Relaxed structures: Ca3Mo on amorphous Al2O3

The learned potential PET-MAD made the oxide and the electrode by melting and quenching. DFT then relaxed the atoms toward forces of 0.1 eV/Å.

A periodic stack of oxide and electrode (Al58Ca25Mo8O87), relaxed in r2SCAN:
178
Lattice="10.5 0 0 0 10.5 0 0 0 26.7454" pbc="T T T"
O 1.007 6.881 0.133
Al 1.803 3.017 0.234
O 3.562 2.572 0.345
Al 4.881 1.382 0.431
O 6.731 6.797 0.443
Al 8.677 10.233 0.543
O 9.055 8.4 0.588
O 0.336 3.953 0.843
O 1.294 1.378 1.036
Al 5.329 5.892 1.077
O 2.626 9.294 1.185
Al 0.132 5.677 1.36
O 3.68 6.389 1.376
Al 7.646 7.88 1.503
Al 9.445 2.617 1.679
O 7.253 9.564 1.714
O 9.359 0.806 1.777
O 5.726 1.34 1.985
O 7.935 3.404 2.346
O 5.961 5.061 2.465
Al 0.559 0.845 2.588
O 1.287 6.145 2.665
Al 2.247 9.413 2.826
O 9.503 5.527 2.85
Al 7.775 5.16 3.028
Al 2.952 6.493 2.961
Al 6.46 10.452 2.951
Al 6.529 2.551 3.067
O 7.503 7.096 3.078
O 0.453 9.589 3.113
O 0.041 2.459 3.194
O 2.358 0.602 3.407
O 2.876 8.066 3.794
O 3.483 5.126 3.925
O 7.173 1.183 4.026
Al 5.3 4.934 4.14
Al 0.202 6.053 4.088
O 5.262 3.137 4.161
O 5.897 9.31 4.205
Al 6.692 7.708 4.516
O 7.216 4.756 4.683
Al 10.48 9.278 4.814
Al 0.149 2.952 4.879
O 5.356 6.591 4.875
O 0.855 4.633 5.025
O 0.466 7.547 5.012
Al 2.441 0.778 5.149
O 9.301 10.421 5.377
Al 2.612 4.802 5.46
O 4.192 0.924 5.621
Al 7.964 1.107 5.642
O 9.04 2.717 5.62
Al 2.299 8.091 5.562
O 1.315 1.963 5.716
O 1.585 9.75 5.682
Al 4.928 2.574 5.823
Al 5.22 9.952 5.798
O 7.511 7.779 6.065
Al 7.814 3.916 6.153
O 2.814 6.447 6.182
O 4.083 8.662 6.24
O 3.799 3.839 6.326
Al 4.521 6.96 6.412
O 6.609 2.584 6.495
O 6.768 10.395 6.594
O 8.213 5.135 7.339
Al 8.129 9.156 7.299
Ca 0.152 0.723 7.41
Al 7.246 6.586 7.435
O 5.5 6.273 7.649
Ca 3.968 4.567 8.612
O 7.5 7.906 8.577
Ca 6.735 1.441 8.682
Ca 10.084 5.094 9.081
Ca 1.929 8.742 9.697
Ca 5.567 7.82 9.876
Ca 8.961 8.694 10.184
Ca 3.464 1.558 10.892
Ca 9.914 1.759 10.893
Mo 2.981 6.162 11.123
Mo 1.686 4.22 11.61
Ca 5.74 4.518 11.911
Mo 0.696 6.936 12.009
Mo 9.87 4.655 12.183
Ca 6.796 0.314 12.775
Mo 0.318 9.117 12.929
Ca 3.453 8.651 12.964
Ca 8.409 7.182 13.394
Mo 2.809 5.48 13.539
Ca 1.084 2.012 13.875
Mo 0.516 5.227 14.312
Ca 8.229 3.516 14.466
Mo 0.905 7.624 14.662
Ca 4.348 2.912 15.064
Ca 5.513 6.567 15.406
Ca 9.242 10.005 15.662
Ca 2.756 9.853 16.325
Ca 2.31 5.97 16.894
Ca 9.221 6.43 17.107
Ca 0.66 2.558 17.462
Ca 7.497 2.582 17.687
Ca 4.157 2.494 19.053
O 1.95 5.976 19.153
O 4.725 4.781 19.331
O 9.601 7.094 19.373
O 6.323 1.826 19.497
O 7.698 4.06 19.57
Al 6.357 5.18 19.826
O 6.767 6.852 19.918
Al 3.46 5.767 19.998
Al 9.595 3.711 20.13
Al 0.532 6.381 20.119
O 7.298 9.203 20.226
Al 6.535 0.257 20.325
Ca 2.569 9.272 20.297
Al 8.307 7.734 20.362
O 4.003 7.318 20.744
Al 5.662 8.168 20.716
Al 7.063 2.902 20.884
O 4.984 9.966 20.908
O 10.374 5.062 21.218
O 1.259 7.532 21.33
O 4.221 2.302 21.604
O 8.775 2.873 21.569
O 6.271 4.525 21.605
O 2.968 5.059 21.597
O 6.963 1.226 21.75
Al 4.336 0.611 22.147
O 8.901 7.662 22.075
O 2.669 0.167 22.275
O 6.244 7.605 22.304
Al 2.798 6.718 22.419
Al 3.259 3.508 22.463
Al 8.346 1.617 22.775
Al 6.022 5.853 22.756
Al 0.05 7.645 22.814
O 1.523 3.277 22.853
Al 0.479 4.762 22.871
O 3.196 8.279 23.286
O 0.497 9.292 23.32
O 1.165 6.29 23.423
O 4.396 6.107 23.453
Al 7.621 7.958 23.515
O 9.847 1.162 23.596
Al 2.176 9.678 23.584
O 5.19 0.559 23.758
O 7.88 9.813 23.776
O 7.329 2.311 24.037
Al 0.473 2.456 24.018
O 4.192 3.376 24.044
Al 5.563 2.25 24.062
O 7.182 6.172 24.087
O 10.121 4.023 24.317
Al 4.528 7.649 24.29
Al 9.599 9.908 24.275
O 9.408 7.868 24.544
O 6.037 8.414 24.738
Al 6.316 10.13 24.98
O 2.299 10.059 25.321
O 1.347 2.102 25.448
Al 6.896 5.679 25.743
Al 7.537 2.341 25.843
Al 4.143 3.777 25.828
O 7.655 4.158 25.832
O 3.615 7.624 25.819
O 5.673 2.411 25.905
Al 9.438 4.191 25.99
O 10.075 10.249 25.966
O 7.452 0.499 26.137
O 2.568 4.623 26.164
O 5.217 5.127 26.228
Al 9.94 7.415 26.166
Al 1.118 0.522 26.262
O 4.879 10.306 26.372
Al 3.456 9.282 26.463
O 9.139 2.514 26.614
Al 2.651 6.343 26.597
O 9.333 5.827 26.718

A periodic stack of oxide and electrode (Al58Ca25Mo8O87), relaxed in r2SCAN:
178
Lattice="10.5 0 0 0 10.5 0 0 0 26.428" pbc="T T T"
O 7.515 2.6 0.253
O 2.585 10.021 0.273
O 2.787 2.01 0.41
O 7.179 7.663 0.443
Al 2.452 8.086 0.679
Al 0.722 10.205 0.702
Al 8.629 1.312 0.791
O 4.339 8.002 0.907
O 0.544 3.387 1.136
O 5.519 3.824 1.088
Al 7.32 4.334 1.122
Al 1.699 4.9 1.355
O 0.834 8.582 1.505
Al 2.939 0.865 1.786
O 2.301 6.672 1.824
O 0.159 5.539 2.146
O 1.242 0.661 2.24
Al 7.522 7.453 2.21
O 6.987 5.798 2.27
O 8.976 0.942 2.415
Al 9.995 3.918 2.436
Al 4.504 3.629 2.529
O 8.258 3.799 2.511
O 2.995 4.489 2.528
Al 0.428 7.238 2.607
Al 4.631 8.407 2.6
O 3.973 1.968 2.895
O 3.901 9.993 2.873
O 9.111 7.63 3.043
O 6.381 8.663 2.952
Al 10.419 1.132 3.359
Al 2.836 5.984 3.531
O 4.272 7.07 3.767
O 10.404 2.921 3.869
Al 7.342 4.828 3.866
O 5.466 4.226 3.954
Al 4.377 0.744 4.077
O 1.427 6.957 4.141
O 6.146 0.74 4.504
O 9.115 5.371 4.533
Al 6.618 9.534 4.503
O 10.473 0.167 4.768
O 7.014 6.546 4.785
Al 8.753 7.129 4.796
O 2.893 4.793 5.029
O 7.761 3.352 5.164
Al 9.513 3.771 5.185
Al 5.373 7.025 5.201
O 8.049 9.009 5.297
Al 4.536 4.277 5.535
O 3.584 0.594 5.61
O 5.35 8.787 5.608
Al 6.733 2.031 5.695
Al 1.336 7.368 5.846
O 10.119 7.83 5.841
Al 9.661 9.6 5.768
O 5.178 2.757 6.249
Al 1.771 4.393 6.389
O 4.959 5.794 6.398
O 0.069 3.988 6.523
O 2.458 8.51 6.532
Al 3.879 9.614 6.738
O 1.562 6.061 7.045
O 7.47 1.201 7.056
Al 3.753 1.696 7.104
O 2.779 3.23 7.209
O 9.62 10.16 7.42
Ca 7.083 9.269 7.664
Al 8.99 1.193 8.111
Ca 6.371 5.498 8.182
Ca 10.131 5.667 8.303
Ca 3.194 6.993 8.432
Ca 1.17 9.858 8.39
Ca 6.191 1.847 8.974
Mo 3.998 10.486 9.186
Ca 2.457 2.79 9.512
Mo 5.369 8.733 10.192
Mo 7.057 7.479 10.388
Ca 9.213 3.029 10.761
Ca 8.586 9.953 11.208
Ca 5.459 5.066 11.677
Ca 2.236 8.962 12.042
Ca 5.066 1.128 12.136
Ca 1.706 5.297 12.179
Ca 9.032 6.379 12.614
Ca 5.727 8.329 13.547
Ca 1.582 1.877 13.872
Ca 8.354 2.535 14.375
Mo 0.607 6.799 14.954
Ca 9.304 9.445 15.039
Ca 3.662 5.176 15.222
Mo 0.2 4.647 15.626
Ca 5.066 1.171 15.835
Ca 7.772 5.727 15.952
Ca 2.529 8.829 16.256
Mo 10.22 7.157 17.235
Mo 1.483 5.436 17.483
Ca 1.219 1.939 17.774
Ca 6.191 8.303 18.106
Mo 9.895 4.998 18.319
Al 3.932 0.149 18.63
O 2.26 10.477 19.125
O 8.051 8.583 19.281
O 4.74 1.696 19.381
O 7.678 1.012 19.485
O 10.164 0.953 19.705
O 2.188 2.67 19.744
O 5.163 9.805 19.852
Al 8.846 10.028 19.874
Al 8.418 6.9 19.993
Al 8.925 2.187 20.102
O 9.707 3.78 20.143
O 5.512 7.138 20.084
Al 6.065 0.843 20.192
Ca 1.325 7.013 20.218
Al 1.045 0.006 20.34
Al 3.827 2.873 20.294
O 4.374 4.553 20.308
Al 1.027 3.797 20.408
O 10.462 9.06 20.578
O 7.456 5.286 20.763
Al 5.725 5.559 20.785
Al 4.747 8.444 20.924
O 3.008 8.354 21.215
O 1.891 5.04 21.383
O 8.476 10.24 21.627
O 6.141 1.307 21.843
O 8.389 2.56 21.759
O 8.343 7.559 21.778
Al 8.513 4.36 21.898
O 1.482 0.158 22.083
O 0.874 2.866 22.143
O 3.982 2.897 22.13
Al 3.566 4.683 22.13
Al 9.53 8.853 22.234
O 5.15 5.511 22.521
O 5.641 8.742 22.48
Al 2.069 9.022 22.553
Al 7.948 1.103 22.692
O 9.915 5.099 22.736
O 0.562 8.176 23.019
Al 0.991 4.373 23.086
Al 7.231 8.076 23.076
Al 0.802 1.458 23.177
Al 5.214 2.03 23.21
O 7.677 4.517 23.547
O 9.641 0.926 23.635
O 2.612 5.011 23.652
Al 4.611 9.488 23.739
O 4.225 0.703 23.94
O 3.053 8.87 23.92
O 8.526 9.028 23.89
O 6.848 1.121 24.111
Al 6.029 5.154 24.062
O 6.888 6.883 24.358
O 5.413 3.41 24.529
Al 9.233 4.805 24.501
O 1.793 1.65 24.633
O 0.207 3.804 24.734
Al 0.536 7.751 24.777
O 9.726 6.584 25.019
Al 9.35 10.337 25.036
O 5.62 9.118 25.133
Al 3.029 5.702 25.2
O 4.774 6.083 25.313
Al 6.424 0.151 25.512
Al 3.237 0.907 25.498
O 2.017 7.156 25.599
O 0.152 9.256 25.562
Al 8.121 6.819 25.656
Al 1.294 2.885 25.997
Al 5.512 7.575 26.03
Al 5.795 2.714 26.149
O 8.045 5.104 26.089
O 2.336 4.499 26.214
O 7.972 10.425 26.25
O 5.135 1.084 26.296
O 10.198 1.024 26.367

A periodic stack of oxide and electrode (Al58Ca25Mo8O87), relaxed in r2SCAN:
178
Lattice="10.5 0 0 0 10.5 0 0 0 27.2198" pbc="T T T"
O 3.521 1.85 -0.001
O 8.562 8.72 0.153
O 0.706 0.174 0.462
O 6.299 0.321 0.486
O 8.556 1.977 0.534
O 5.969 7.669 0.693
Al 6.894 9.17 0.872
Al 6.934 6.215 1.029
Al 9.787 7.641 0.956
Al 10.092 1.359 1.138
Al 2.098 9.472 1.31
Al 4.042 6.619 1.351
Al 2.655 1.947 1.558
O 5.464 5.396 1.675
O 0.841 8.223 1.76
Al 7.404 1.181 1.905
O 8.392 6.901 1.96
O 3.592 8.308 2.08
O 0.932 2.117 2.156
O 3.556 3.305 2.166
O 2.787 0.326 2.336
O 6.412 2.541 2.416
O 2.75 5.844 2.442
O 7.166 9.839 2.513
O 9.179 0.948 2.64
Al 5.259 3.808 2.564
Al 1.59 7.073 2.976
Al 2.835 4.293 3.502
Al 10.448 1.563 3.641
O 0.061 6.473 3.561
Al 8.841 6.74 3.652
Al 10.394 4.574 3.818
Al 4.026 8.659 3.788
Al 2.586 0.718 4.062
O 4.548 4.557 4.101
Al 7.18 9.45 4.231
O 8.611 5.124 4.342
O 2.444 7.879 4.319
O 2.917 2.359 4.508
O 5.671 8.375 4.465
O 0.899 0.303 4.551
O 10.218 2.9 4.697
O 1.576 4.773 4.703
O 8.389 8.102 4.667
O 3.744 10.145 4.796
O 7.335 0.456 5.065
Al 4.742 5.095 5.772
Al 3.841 2.549 6.016
O 5.553 2.756 6.007
Al 7.91 4.939 5.969
O 6.337 5.778 6.042
Al 2.464 7.516 6.044
O 4.093 6.798 6.068
Al 6.966 1.74 6.186
Al 5.675 7.661 6.181
Al 0.539 10.121 6.217
Al 9.98 2.699 6.425
O 8.223 3.173 6.451
Al 1.723 4.811 6.486
Al 8.728 7.797 6.475
O 3.406 4.192 6.602
Al 3.609 10.139 6.616
O 2.084 9.192 6.69
O 8.917 6.083 6.878
O 9.977 8.925 6.914
O 10.478 1.108 7.002
O 1.508 6.466 7.007
O 7.139 8.322 6.98
O 3.263 1.268 7.069
O 4.894 9.137 7.159
O 0.563 3.777 7.296
O 6.929 0.824 7.73
Al 6.416 9.585 8.125
Ca 9.059 0.467 8.673
Ca 1.892 1.922 8.84
Ca 9.598 4.971 8.795
Ca 0.947 7.997 8.76
Ca 5.91 2.007 9.59
Ca 4.31 9.351 10.482
Ca 2.759 4.804 10.981
Ca 6.222 5.473 11.045
Ca 7.914 8.67 10.998
Ca 8.987 2.669 11.781
Ca 1.072 10.433 11.839
Mo 3.65 1.841 12.218
Ca 10.369 6.307 12.379
Mo 5.765 2.947 12.878
Mo 1.803 3.02 13.347
Ca 3.615 7.699 13.333
Mo 3.915 4.275 13.825
Ca 6.403 10.423 13.761
Ca 6.771 5.827 14.561
Mo 3.945 1.444 14.792
Ca 9.366 3.142 15.229
Mo 6.054 2.701 15.316
Ca 1.159 10.18 15.421
Ca 1.522 5.76 15.521
Mo 2.144 2.718 15.783
Mo 4.268 4.068 16.277
Ca 4.539 7.989 16.767
Ca 7.816 0.427 17.177
Ca 3.903 1.19 18.003
Ca 6.653 4.779 18.308
Ca 0.336 7.755 18.538
Ca 0.387 2.166 18.556
Ca 2.985 5.009 18.774
O 8.919 1.293 19.29
O 1.996 0.96 19.779
O 2.103 8.692 19.99
Al 8.289 10.113 19.995
O 6.654 3.33 20.115
O 10.076 9.47 20.2
O 7.087 6.108 20.323
Al 8.038 2.309 20.424
O 9.844 6.643 20.351
O 4.558 1.331 20.544
Al 1.221 10.086 20.543
O 3.431 6.291 20.617
O 5.152 8.736 20.701
Al 3.45 8.021 20.812
Al 8.636 5.454 20.872
Al 2.675 2.071 21.001
Al 5.245 2.923 21.02
O 3.604 3.699 20.953
O 9.202 3.685 20.975
O 7.289 0.785 21.104
Al 6.58 7.634 21.052
Al 5.643 0.007 21.165
Al 9.665 8.113 21.311
O 7.993 8.662 21.323
Al 0.419 3.369 21.689
Al 2.955 5.144 21.837
O 1.171 5.03 22.175
O 1.062 10.246 22.291
O 8.757 5.859 22.644
O 3.137 8.092 22.576
O 2.948 1.625 22.741
O 0.22 7.774 22.727
O 5.488 2.858 22.777
O 6.14 7.242 22.785
O 5.266 10.479 22.891
Al 0.011 6.067 23.089
O 0.317 2.642 23.347
O 3.981 5.458 23.277
Al 4.448 7.2 23.414
Al 1.446 1.056 23.513
Al 1.595 8.731 23.457
Al 4.518 1.528 23.642
Al 7.4 6.347 23.763
Al 5.115 4.165 23.971
O 6.467 5.085 24.426
Al 5.695 9.718 24.463
O 2.123 10.12 24.456
O 3.997 3.031 24.743
O 0.148 5.388 24.691
O 1.984 7.38 24.865
O 4.655 8.238 24.858
O 7.293 9.436 24.906
Al 0.32 3.44 24.985
O 8.459 6.97 25.072
O 4.948 0.648 25.198
O 10.296 9.42 25.301
O 1.317 1.763 25.395
Al 8.716 8.757 25.544
O 9.259 3.715 25.771
Al 2.761 2.765 25.914
Al 3.253 8.053 25.93
O 1.743 4.192 26.027
Al 9.198 5.573 25.994
Al 1.507 6.018 26.024
Al 1.176 10.286 25.981
O 6.245 2.865 26.479
Al 5.33 1.44 26.729
Al 7.849 3.333 26.823
O 2.592 9.363 26.855
O 10.46 6.454 26.999
O 3.148 6.604 26.981
O 7.852 5.148 27.189

A periodic stack of oxide and electrode (Al58Ca25Mo8O87), relaxed in r2SCAN:
178
Lattice="10.5 0 0 0 10.5 0 0 0 26.1956" pbc="T T T"
O 8.694 5.624 0.104
O 7.981 0.347 0.177
O 5.176 3.071 0.295
Al 4.917 4.984 0.267
Al 7.46 6.849 0.251
O 3.202 5.049 0.939
O 4.469 0.565 1.184
Al 6.695 3.128 1.166
Al 1.933 7.397 1.232
O 3.69 8.383 1.248
Al 2.851 10.024 1.28
Al 0.646 1.933 1.368
O 0.532 6.02 1.434
O 6.198 4.786 1.676
O 6.937 7.549 1.831
O 1.308 9.019 1.78
Al 8.302 0.594 1.878
O 1.993 0.929 2.028
O 1.42 3.32 2.012
Al 5.217 8.144 2.113
O 6.869 1.675 2.21
O 9.722 1.588 2.416
O 8.815 9.509 2.442
Al 2.169 4.864 2.485
Al 5.396 0.776 2.753
O 2.463 6.632 2.811
Al 0.059 9.291 3.012
Al 6.553 5.761 3.112
O 8.358 6.013 3.144
Al 10.178 5.973 3.09
O 5.652 9.541 3.101
Al 2.644 2.212 3.19
Al 8.321 7.899 3.171
O 3.405 3.851 3.407
O 5.053 6.937 3.418
O 10.118 7.681 3.522
O 4.149 1.377 3.818
O 0.825 5.011 4.05
Al 10.214 1.648 4.154
Al 3.418 6.995 4.208
O 10.339 10.372 4.434
O 1.415 2.018 4.489
O 6.121 4.807 4.533
O 6.472 0.728 4.756
Al 4.444 4.26 4.782
O 7.64 8.275 4.788
Al 6.278 9.408 4.802
O 2.544 8.255 5.147
O 9.041 2.373 5.203
O 3.357 5.591 5.304
Al 4.842 1.345 5.644
Al 1.672 4.854 5.648
O 4.574 3.038 5.959
O 8.523 5.622 6.042
Al 7.513 1.589 6.084
O 5.108 9.071 6.055
O 3.274 0.617 6.24
Al 1.863 1.746 6.224
Al 9.984 10.132 6.185
Al 6.761 5.1 6.26
Al 3.409 9.358 6.346
O 10.178 8.373 6.375
Al 9.128 3.865 6.517
Al 8.457 7.434 6.471
Al 1.332 7.733 6.49
O 1.894 3.438 6.686
O 7.364 3.362 6.653
O 8.472 0.251 6.84
O 1.232 6.059 6.837
O 0.649 0.704 6.946
O 5.978 1.154 7.097
O 2.477 8.531 7.624
Ca 5.572 3.103 8.129
Ca 4.363 6.527 8.136
Ca 6.685 9.795 8.143
Ca 1.097 4.578 8.656
Ca 9.967 1.42 8.771
Ca 7.815 6.134 9.473
Ca 1.655 8.8 9.768
Ca 3.363 1.761 10.654
Mo 5.129 4.739 11.025
Mo 3.108 5.002 11.539
Ca 5.029 7.874 11.459
Ca 7.988 2.74 11.709
Mo 0.619 1.052 11.812
Ca 8.758 9.447 11.804
Mo 0.985 3.315 11.933
Ca 0.372 6.256 12.538
Ca 4.635 2.833 13.499
Ca 2.347 9.371 13.493
Ca 7.363 5.889 13.811
Mo 9.652 1.263 14.002
Mo 1.622 1.654 14.135
Mo 9.958 3.548 14.298
Mo 1.831 3.937 14.427
Ca 3.762 6.317 14.873
Ca 6.313 9.783 14.864
Ca 9.901 9.041 15.558
Ca 7.519 2.698 15.914
Ca 10.371 5.634 16.609
Ca 3.874 3.131 16.938
Ca 0.426 1.812 17.055
Ca 3.526 9.931 17.394
Ca 6.796 6.642 18.381
O 9.15 5.985 18.577
Al 9.661 7.773 18.698
Ca 7.477 10.231 18.72
O 10.359 0.638 19.1
O 2.703 10.321 19.513
O 7.82 1.781 19.627
Al 3.572 1.567 19.706
O 0.656 8.182 19.727
O 8.21 8.226 19.674
Al 0.979 9.932 19.713
O 5.006 2.984 19.923
Al 9.31 5.021 20.047
Al 9.496 1.768 20.111
O 10.185 3.379 20.066
O 0.644 5.655 20.331
O 5.75 7.439 20.29
Al 6.692 2.882 20.398
O 2.571 3.019 20.428
O 7.556 4.421 20.384
Al 1.225 4.048 20.775
Al 1.725 7.036 20.782
O 3.115 5.635 20.902
Al 4.024 4.074 20.968
O 3.19 8.08 20.983
Al 7.108 8.253 21.077
Al 4.47 6.82 21.384
O 7.048 9.938 21.387
O 3.996 0.771 21.479
Al 2.999 9.776 21.453
O 1.227 10.193 21.468
O 5.461 5.168 21.585
O 8.99 5.809 21.634
O 9.405 1.089 21.777
Al 7.248 5.489 21.972
O 6.524 2.065 22.056
Al 7.702 0.746 22.264
O 0.829 4.33 22.489
Al 10.414 5.899 22.613
O 1.032 7.266 22.574
O 7.112 7.278 22.574
Al 0.292 0.445 22.69
Al 4.83 1.797 22.655
O 4.175 3.408 22.657
O 4.673 6.741 23.261
O 2.979 9.224 23.288
Al 4.981 4.893 23.407
O 1.101 1.788 23.546
O 6.904 4.793 23.678
Al 0.414 3.404 23.893
O 7.999 0.495 23.991
Al 1.471 8.342 23.972
O 9.224 3.026 24.114
Al 6.121 7.42 24.126
O 0.525 9.895 24.12
O 9.707 5.654 24.183
O 4.642 1.077 24.31
Al 4.067 9.87 24.465
O 5.66 9.155 24.581
Al 8.323 4.481 24.812
O 4.046 4.658 24.887
Al 1.414 0.842 25.046
Al 7.341 9.752 25.106
O 7.752 8.062 25.211
Al 8.724 1.688 25.273
O 0.976 4.355 25.329
O 1.3 7.334 25.547
O 5.895 6.366 25.736
O 2.724 10.228 25.665
O 2.591 2.277 25.754
Al 2.628 4.063 25.756
Al 0.027 5.908 25.818
O 10.489 1.434 26.003
Al 4.249 1.689 25.989
O 7.883 3.088 26.087

A periodic stack of oxide and electrode (Al58Ca25Mo8O87), relaxed in r2SCAN:
178
Lattice="10.5 0 0 0 10.5 0 0 0 25.9544" pbc="T T T"
O 7.486 8.728 0.174
Al 9.768 3.686 0.451
O 1.759 6.25 0.711
O 6.806 6.03 0.769
Al 0.103 6.655 0.781
O 4.276 1.899 1.226
O 8.962 2.229 1.208
O 1.051 3.511 1.198
O 2.6 9.905 1.347
O 3.938 4.872 1.354
O 6.553 0.456 1.5
O 6.377 3.669 1.526
O 9.704 5.237 1.468
Al 4.807 0.131 1.641
Al 9.795 0.686 1.635
Al 7.214 2.091 1.608
O 0.168 8.083 1.913
Al 7.194 9.295 1.866
O 5.384 8.87 1.975
Al 4.722 3.438 2.122
Al 2.64 5.813 2.128
O 0.749 1.286 2.378
Al 1.77 8.664 2.4
Al 6.899 6.148 2.549
O 8.836 9.939 2.503
O 7.705 7.738 2.748
O 2.991 7.469 2.775
Al 2.356 0.655 2.928
Al 1.121 3.065 2.932
Al 9.485 4.969 3.245
Al 9.359 8.223 3.224
O 4.117 0.305 3.26
Al 4.639 7.908 3.266
O 7.388 2.159 3.381
O 7.76 4.912 3.475
O 5.372 6.309 3.462
O 2.564 2.311 3.637
O 2.044 4.975 3.563
O 5.162 3.642 3.82
O 9.917 6.521 3.834
O 1.534 9.776 3.793
O 10.252 3.553 3.967
Al 6.977 3.615 4.472
Al 4.889 0.035 4.842
Al 7.92 1.171 4.752
Al 4.787 5.084 4.846
O 4.741 8.762 4.793
O 9.79 8.646 4.937
O 9.665 0.88 5.037
O 6.547 0.255 5.159
Al 0.34 10.043 5.184
Al 2.234 5.413 5.322
Al 2.826 2.389 5.397
Al 9.953 6.953 5.54
O 3.733 6.423 5.582
O 8.071 2.748 5.668
Al 9.962 2.618 5.755
O 3.392 4.033 5.76
O 6.23 4.758 5.792
O 3.663 0.873 5.858
O 1.224 2.311 6.024
O 0.969 6.266 6.198
Al 4.641 7.837 6.288
O 8.675 6.225 6.429
O 1.182 9.858 6.678
O 6.094 7.31 7.046
Al 7.056 5.797 7.056
O 3.646 8.817 7.343
Al 2.78 10.463 7.262
Ca 4.477 3.758 8.051
Ca 9.904 5.263 8.071
Ca 2.236 7.154 8.12
Mo 0.914 2.426 8.217
Ca 8.239 2.105 8.67
Ca 0.177 9.8 8.833
Ca 6.768 8.329 9.028
Mo 3.759 9.635 9.643
Mo 2.758 1.094 9.686
Mo 1.966 3.756 9.738
Mo 10.307 3.8 10.672
Ca 7.162 4.848 10.914
Mo 0.329 1.562 11.044
Mo 8.622 10.376 11.196
Ca 5.544 1.211 11.266
Ca 3.508 6.335 11.327
Ca 10.031 7.149 11.759
Mo 8.507 1.893 11.927
Ca 2.257 9.725 12.252
Ca 2.575 2.991 12.858
Ca 6.175 8.523 13.201
Ca 9.71 3.963 13.947
Ca 10.058 0.114 14.295
Ca 5.681 4.825 14.746
Ca 6.825 1.217 15.265
Ca 2.182 7.016 15.252
Ca 3.256 0.231 15.958
Ca 8.82 7.148 15.976
Ca 2.193 3.664 16.644
Ca 9.182 3.442 17.698
Ca 5.059 7.9 17.843
Ca 10.452 10.209 18.315
Al 2.609 6.031 18.584
Ca 5.071 3.703 18.723
O 2.64 4.151 18.889
Al 8.092 5.961 19.005
O 8.294 2.149 19.25
O 4.258 6.109 19.417
O 6.855 7.413 19.514
O 6.776 4.885 19.652
O 6.471 10.243 19.688
O 0.013 3.565 19.796
O 1.56 7.182 19.826
O 9.372 8.753 19.762
O 4.162 8.723 19.863
Al 4.581 10.434 19.868
Al 7.623 8.91 20.065
O 0.339 0.932 20.18
Al 7.037 1.367 20.157
Al 1.727 3.507 20.224
Al 5.768 6.17 20.254
O 9.382 6.026 20.412
O 5.566 2.265 20.519
Al 10.391 7.485 20.5
Al 9.546 2.085 20.553
Al 2.804 8.107 20.737
O 2.514 2.208 21.222
Al 1.548 0.688 21.397
O 8.285 0.863 21.36
Al 10.145 4.702 21.387
O 1.487 4.766 21.533
O 1.798 9.404 21.462
O 4.27 0.334 21.706
Al 4.279 2.234 21.775
O 7.477 8.779 21.834
O 9.678 3.098 22.016
O 5.955 6.197 22.036
O 4.233 4.148 22.144
O 3.181 7.094 22.128
O 10.483 7.656 22.349
Al 2.88 5.352 22.418
Al 6.387 7.762 22.743
Al 8.165 10.255 22.698
Al 5.799 4.603 22.918
O 0.7 0.488 23.011
O 7.157 3.488 23.021
Al 0.805 9.152 22.993
O 9.503 5.277 23.067
O 4.96 8.641 23.316
Al 4.938 10.459 23.351
O 4.934 1.934 23.477
O 6.696 0.172 23.562
Al 8.971 3.588 23.601
Al 9.298 6.922 23.59
O 9.344 9.371 23.703
Al 6.925 1.918 23.893
Al 3.528 7.588 23.916
O 8.73 1.665 24
O 7.45 7.175 24.041
O 2.901 5.827 24.126
O 2.165 8.869 24.306
Al 10.405 1.188 24.503
O 5.534 4.82 24.682
O 0.144 3.076 24.84
O 4.226 0.202 25.146
O 3.336 3.416 25.211
O 1.64 1.157 25.34
Al 4.567 2.071 25.308
O 8.435 4.179 25.306
O 9.859 7.379 25.286
O 4.635 7.132 25.37
Al 9.08 9.025 25.413
O 6.37 2.369 25.511
Al 3.92 5.261 25.461
Al 2.553 10.178 25.506
Al 6.432 7.325 25.587
Al 1.747 2.886 25.655
Al 6.78 4.337 25.876
O 9.932 10.482 25.948
